Relaxed surfaces of IrBO3 (R-3c)

Miller indices refer to the conventional cell with roughly a = 4.7 Å, c = 14.4 Å. A slab's termination, or an adsorbate's site, needn't be the most stable one. Unless it was free, the lattice is the bulk crystal's, which may come from another functional.

A (10-14) slab (8 B, 8 Ir and 24 O atoms), relaxed in r2SCAN:
40
Lattice="4.6861 0 0 0 7.2633 0 0 0 24.0278" pbc="T T F"
O 0.703 2.74 7.191
O 3.984 6.372 7.191
B 4.656 0.008 7.92
O 1.369 0.057 7.882
B 0.03 3.64 7.92
O 3.317 3.689 7.882
Ir 2.318 1.876 8.009
Ir 2.368 5.508 8.009
O 3.997 0.9 8.772
O 0.689 4.532 8.772
O 1.658 2.137 9.876
O 3.029 5.768 9.876
Ir 0.002 1.214 10.647
O 3.718 3.034 10.648
Ir 4.684 4.846 10.647
O 0.968 6.665 10.648
B 2.35 3.045 10.655
B 2.336 6.677 10.655
O 3.03 0.29 11.442
O 1.656 3.922 11.442
O 0.687 1.535 12.585
O 3.999 5.167 12.585
Ir 2.345 0.611 13.38
O 3.311 2.423 13.38
B 4.679 2.411 13.373
Ir 2.341 4.242 13.38
B 0.007 6.043 13.373
O 1.375 6.054 13.38
O 0.686 3.32 14.151
O 4.001 6.951 14.151
O 1.654 0.924 15.256
O 3.032 4.556 15.256
Ir 0.025 3.58 16.019
Ir 4.661 7.212 16.019
B 2.313 1.817 16.108
O 3.712 1.768 16.146
O 0.974 5.399 16.146
B 2.373 5.449 16.108
O 1.641 2.716 16.837
O 3.046 6.348 16.837

A (0001) slab (12 B, 12 Ir and 36 O atoms), relaxed in r2SCAN with the first 20 atoms held:
60
Lattice="4.6861 0 0 0 8.1166 0 0 0 27.6443" pbc="T T F"
O 4 1.517 12.005
B 0 2.706 12.005
O 1.373 2.706 12.005
O 4 3.894 12.005
O 1.657 5.575 12.005
B 2.343 6.764 12.005
O 3.716 6.764 12.005
O 1.657 7.953 12.005
Ir 2.343 1.353 13.216
Ir 0 5.411 13.216
B 0 0 14.428
O 3.313 0 14.428
O 0.686 1.189 14.428
O 3.029 2.869 14.428
O 0.97 4.058 14.428
B 2.343 4.058 14.428
O 3.029 5.247 14.428
O 0.686 6.928 14.428
Ir 0 2.706 15.639
Ir 2.343 6.764 15.639
B 4.685 0.001 7.301
O 4.045 1.216 7.333
O 1.61 2.896 7.333
O 3.715 4.006 7.334
B 2.342 4.059 7.301
O 1.702 5.274 7.333
O 3.953 6.955 7.333
O 1.372 8.064 7.335
Ir 4.686 2.706 8.357
Ir 2.343 6.764 8.357
O 3.008 0.151 9.619
O 0.97 1.378 9.619
B 2.343 1.353 9.585
O 3.051 2.53 9.619
O 0.665 4.21 9.619
B 0 5.411 9.585
O 3.313 5.436 9.619
O 0.708 6.588 9.619
Ir 0 0 10.792
Ir 2.343 4.058 10.792
O 3.977 4.204 16.815
O 1.363 5.417 16.781
B 4.675 5.389 16.836
O 4.007 6.602 16.836
O 1.682 0.154 16.875
B 2.35 1.357 16.943
O 3.735 1.361 16.909
O 1.609 2.538 16.868
Ir 2.193 4.022 18.116
Ir 0.049 8.056 18.101
O 3.141 5.529 19.209
O 1.079 6.657 19.285
B 2.459 6.75 19.278
O 3.123 7.953 19.304
O 0.696 1.265 19.561
Ir 2.564 1.972 19.672
Ir 0.286 4.748 19.695
B 0.449 2.445 20.24
O 3.99 3.089 20.438
O 1.509 3.255 20.71

A (10-17) slab (24 B, 24 Ir and 72 O atoms), relaxed in r2SCAN with the first 46 atoms held:
120
Lattice="9.3723 0 0 -2.3431 10.637 0 0 0 25.5703" pbc="T T F"
Ir 0 0 10.937
Ir 4.686 0 10.937
O 0.686 7.823 10.857
O 5.373 7.823 10.857
O 1.657 2.814 11.016
O 6.343 2.814 11.016
O -1.373 8.881 11.399
B 0 8.881 11.399
O 3.313 8.881 11.399
B 4.686 8.881 11.399
O -0.686 4.31 11.781
O 4 4.31 11.781
Ir 2.343 7.125 11.861
Ir 7.029 7.125 11.861
O 0.686 9.939 11.94
O 5.373 9.939 11.94
B 0 5.369 12.323
O 1.373 5.369 12.323
B 4.686 5.369 12.323
O 6.059 5.369 12.323
O 0.686 0.798 12.706
O 5.373 0.798 12.706
Ir 2.343 3.613 12.785
Ir 7.029 3.613 12.785
O -0.686 6.427 12.865
O 4 6.427 12.865
B 0 1.857 13.247
O 3.313 1.857 13.247
B 4.686 1.857 13.247
O 7.999 1.857 13.247
O 1.657 7.923 13.63
O 6.343 7.923 13.63
Ir 2.343 0.101 13.709
Ir 7.029 0.101 13.709
O 0.686 2.915 13.789
O 5.373 2.915 13.789
O -0.97 8.982 14.172
B 2.343 8.982 14.172
O 3.716 8.982 14.172
B 7.029 8.982 14.172
O 3.029 4.411 14.554
O 7.716 4.411 14.554
Ir 0 7.226 14.634
Ir 4.686 7.226 14.634
O 1.657 10.04 14.713
O 6.343 10.04 14.713
O 7.939 1.054 6.437
B -0.2 1.548 6.808
O -0.117 2.973 6.949
O 0.987 1 7.185
O 5.344 0.627 7.261
Ir 7.421 2.71 7.727
B 4.715 1.692 7.753
O 3.331 1.662 7.861
Ir 1.696 2.792 7.957
O 1.662 7.709 8.112
O 6.328 7.758 8.14
Ir 7.052 0.208 8.182
O 5.407 2.8 8.213
Ir 0.046 10.525 8.266
O -0.971 8.791 8.521
O 3.758 8.832 8.528
B 2.368 8.756 8.586
B 6.994 8.829 8.576
O 2.986 4.246 8.915
O 7.782 4.266 8.952
Ir 0.025 7.097 9.119
Ir 4.714 7.123 9.109
O 6.4 9.988 9.101
O 1.67 9.799 9.216
O 0.991 5.333 9.538
B 2.364 5.314 9.505
O 5.67 5.3 9.465
B 7.042 5.299 9.499
Ir 0.106 3.526 9.939
O 1.693 0.641 10.002
O 6.367 0.643 10.04
Ir 4.69 3.546 9.977
O 3.061 6.336 10.108
O 7.722 6.335 10.101
B 2.362 1.799 10.416
O 3.737 1.781 10.483
B 7.061 1.771 10.463
O 8.449 1.776 10.497
B 2.336 5.449 15.106
B 7.022 5.448 15.106
O 0.966 5.459 15.123
O 5.651 5.458 15.122
O 1.655 0.881 15.453
O 6.34 0.881 15.452
Ir 0.017 3.696 15.596
Ir 4.703 3.695 15.596
O 3.009 6.575 15.573
O 7.695 6.574 15.575
B 2.311 1.973 16.042
B 6.997 1.972 16.042
O 3.711 1.94 16.094
O 8.397 1.94 16.093
Ir 4.658 0.15 16.429
Ir -0.029 0.15 16.429
O 0.661 7.979 16.383
O 5.348 7.981 16.381
O 1.642 3.031 16.501
O 6.327 3.03 16.501
O -1.397 9.036 16.948
O 3.289 9.035 16.948
B 0 9.088 16.947
B 4.686 9.088 16.946
O -0.598 4.579 17.226
O 4.083 4.58 17.222
Ir 2.301 7.216 17.356
Ir 6.986 7.217 17.355
O 0.678 10.15 17.396
O 5.364 10.15 17.396
B -0.079 5.638 17.885
B 4.611 5.637 17.88
O 1.266 5.866 18.163
O 5.957 5.854 18.153
O -0.874 6.646 18.373
O 3.82 6.649 18.366

A (11-23) slab (20 B, 20 Ir and 60 O atoms), relaxed in r2SCAN:
100
Lattice="8.1166 0 0 -2.7055 10.764 0 0 0 24.8669" pbc="T T F"
O 5.104 6.619 7.662
O 1.629 0.715 7.934
O -0.119 5.872 7.873
O 6.772 0.771 8.021
Ir 6.212 4.914 7.971
B 3.061 4.166 8.107
O 2.973 5.628 8.051
O 1.806 3.593 8.199
Ir -1.262 7.568 8.225
O 2.694 8.444 8.231
O 0.294 8.976 8.243
B 1.674 9.271 8.165
O 1.808 10.745 8.223
Ir 0.246 1.915 8.308
O 4.299 3.645 8.294
B 4.033 6.472 8.526
O 5.564 9.041 8.527
B 5.631 0.765 8.716
O 7.009 3.32 8.699
Ir 1.282 5.284 9.259
Ir -0.009 10.665 9.311
B 5.435 9.594 9.725
B 6.784 4.217 9.816
O 4.046 6.904 9.843
O 5.423 1.446 9.928
O 1.134 7.079 10.223
O -1.245 7.176 10.213
O 2.563 1.684 10.286
O 0.175 1.776 10.311
Ir 4.122 3.032 10.328
Ir 2.704 8.394 10.299
O 4.207 9.829 10.341
O -0.183 4.66 10.476
O -1.561 10.039 10.452
O 5.623 4.309 10.617
O 2.728 4.559 10.673
O 1.309 9.86 10.751
B 1.398 2.001 10.919
B -0.029 7.385 10.852
Ir 5.385 6.252 11.303
Ir 6.772 0.862 11.365
B 2.706 5.182 11.894
B 1.363 10.506 11.957
O -0.04 7.922 12.106
O 1.393 2.579 12.153
O 2.84 8.097 12.341
O 5.218 8.098 12.257
O 6.614 2.647 12.39
O 4.218 2.653 12.354
Ir 0 4.08 12.433
Ir -1.353 9.462 12.433
O 5.276 0.063 12.525
O 1.503 5.514 12.477
O 3.899 5.507 12.513
O 2.899 0.062 12.609
O -1.393 5.581 12.714
O 0.04 0.239 12.761
B 4.048 8.418 12.91
B 5.411 2.978 12.972
Ir 1.345 7.299 13.502
Ir 2.732 1.908 13.564
B -1.398 6.159 13.948
B 0.029 0.776 14.014
O 4.102 9.065 14.116
O 5.389 3.602 14.194
O 2.493 3.851 14.25
O 0.183 3.501 14.391
O -1.145 8.885 14.415
Ir 3.995 5.129 14.539
O 1.204 9.095 14.526
O 6.983 1.082 14.644
O -0.175 6.385 14.556
O 5.554 6.476 14.581
Ir 2.707 10.53 14.568
O 1.245 0.985 14.654
O 2.694 6.714 14.939
O 4.07 1.257 15.024
B 1.333 3.944 15.051
B -0.024 9.33 15.142
Ir 6.835 2.876 15.608
Ir 5.42 8.259 15.556
O 1.107 4.841 16.168
B 2.486 7.395 16.151
B 4.084 1.689 16.341
O -0.153 9.884 16.339
Ir 1.262 0.593 16.642
O 3.818 4.516 16.573
Ir -0.246 6.245 16.558
O 3.603 8.179 16.644
O 5.117 9.949 16.624
O 2.718 10.481 16.636
O 6.31 4.568 16.668
B 3.737 9.653 16.702
O 5.143 2.532 16.815
B 5.055 3.994 16.76
O 1.345 7.389 16.846
Ir 1.904 3.246 16.895
O -1.629 7.445 16.933
O 0.119 2.289 16.994
O 3.013 1.541 17.204

A (0001) slab (24 B, 24 Ir and 72 O atoms), relaxed in r2SCAN with the first 44 atoms held:
120
Lattice="9.3723 0 0 -4.6861 8.1166 0 0 0 28.8556" pbc="T T F"
Ir 0 2.706 12.005
Ir 4.686 2.706 12.005
Ir -2.343 6.764 12.005
Ir 2.343 6.764 12.005
O 3.029 0.164 13.216
O 7.716 0.164 13.216
O 0.97 1.353 13.216
B 2.343 1.353 13.216
O 5.656 1.353 13.216
B 7.029 1.353 13.216
O 3.029 2.542 13.216
O 7.716 2.542 13.216
O 0.686 4.222 13.216
O 5.373 4.222 13.216
O -1.373 5.411 13.216
B 0 5.411 13.216
O 3.313 5.411 13.216
B 4.686 5.411 13.216
O 0.686 6.6 13.216
O 5.373 6.6 13.216
Ir 0 0 14.428
Ir 4.686 0 14.428
Ir -2.343 4.058 14.428
Ir 2.343 4.058 14.428
O -0.686 1.517 15.639
O 4 1.517 15.639
B 0 2.706 15.639
O 1.373 2.706 15.639
B 4.686 2.706 15.639
O 6.059 2.706 15.639
O -0.686 3.894 15.639
O 4 3.894 15.639
O -3.029 5.575 15.639
O 1.657 5.575 15.639
B -2.343 6.764 15.639
O -0.97 6.764 15.639
B 2.343 6.764 15.639
O 3.716 6.764 15.639
O -3.029 7.953 15.639
O 1.657 7.953 15.639
Ir 2.343 1.353 16.85
Ir 7.029 1.353 16.85
Ir 0 5.411 16.85
Ir 4.686 5.411 16.85
O 0.698 2.19 7.138
O 3.89 2.353 7.135
O -2.248 7.626 7.136
Ir 0.666 0.272 7.821
Ir 4.116 0.439 7.821
Ir 2.247 3.341 7.82
B 4.986 2.764 7.959
B -0.203 2.937 7.961
B -2.442 6.472 7.96
O 5.635 1.57 8.3
O 0.509 4.094 8.301
O 5.572 6.508 8.3
O -1.383 2.591 8.36
O 5.271 3.96 8.357
O 2.995 5.518 8.387
O -1.551 5.625 8.359
O 0.938 6.824 8.387
B 2.344 6.765 8.373
O 3.098 7.953 8.387
Ir 2.343 1.351 9.377
Ir 7.09 1.33 9.598
Ir 4.635 5.369 9.599
Ir -0.01 5.476 9.598
O 6.07 0.022 10.814
B 4.691 0.054 10.79
O -0.639 1.168 10.809
O 4.012 1.247 10.795
O 1.6 2.851 10.795
O 6.36 2.857 10.79
B 2.294 4.035 10.79
O 3.674 4.027 10.81
B -2.343 4.059 10.764
O -0.968 4.08 10.79
O 1.633 5.245 10.814
O 6.323 5.239 10.79
O 4.014 6.908 10.814
O -0.692 6.979 10.809
B -4.642 8.085 10.79
O -3.269 8.077 10.795
O 0.682 1.157 18.04
O -1.641 2.874 18.024
O 3.041 2.9 18.026
O 0.956 4.035 18.045
O 5.658 4.025 17.99
O -1.696 5.252 18.011
O 2.999 5.278 18.034
O 3.308 8.081 18.02
O 3.324 0.01 18.061
B 4.695 0.005 18.067
O 5.383 1.197 18.054
B 7.027 4.049 18.052
B 2.33 4.07 18.071
O -3.977 6.921 18.05
O 0.696 6.927 18.063
B 4.679 8.088 18.062
Ir -0.028 2.645 19.254
Ir 4.718 2.762 19.257
Ir -2.337 6.714 19.28
Ir 2.358 6.748 19.311
O 8.394 1.32 20.33
O 6.323 2.487 20.336
O 4.037 4.223 20.307
B 4.702 5.422 20.341
O 6.069 5.414 20.333
O 3.991 6.598 20.327
B 7.043 1.353 20.437
O 1.57 2.393 20.359
O -0.591 4.084 20.421
B 0.131 5.213 20.409
O 1.454 5.392 20.4
O -0.724 6.358 20.403
O 6.397 0.071 20.603
B 2.347 1.385 20.579
O 3.818 1.668 20.575
O 2.261 0.037 20.857
Ir -0.274 8.091 21.064
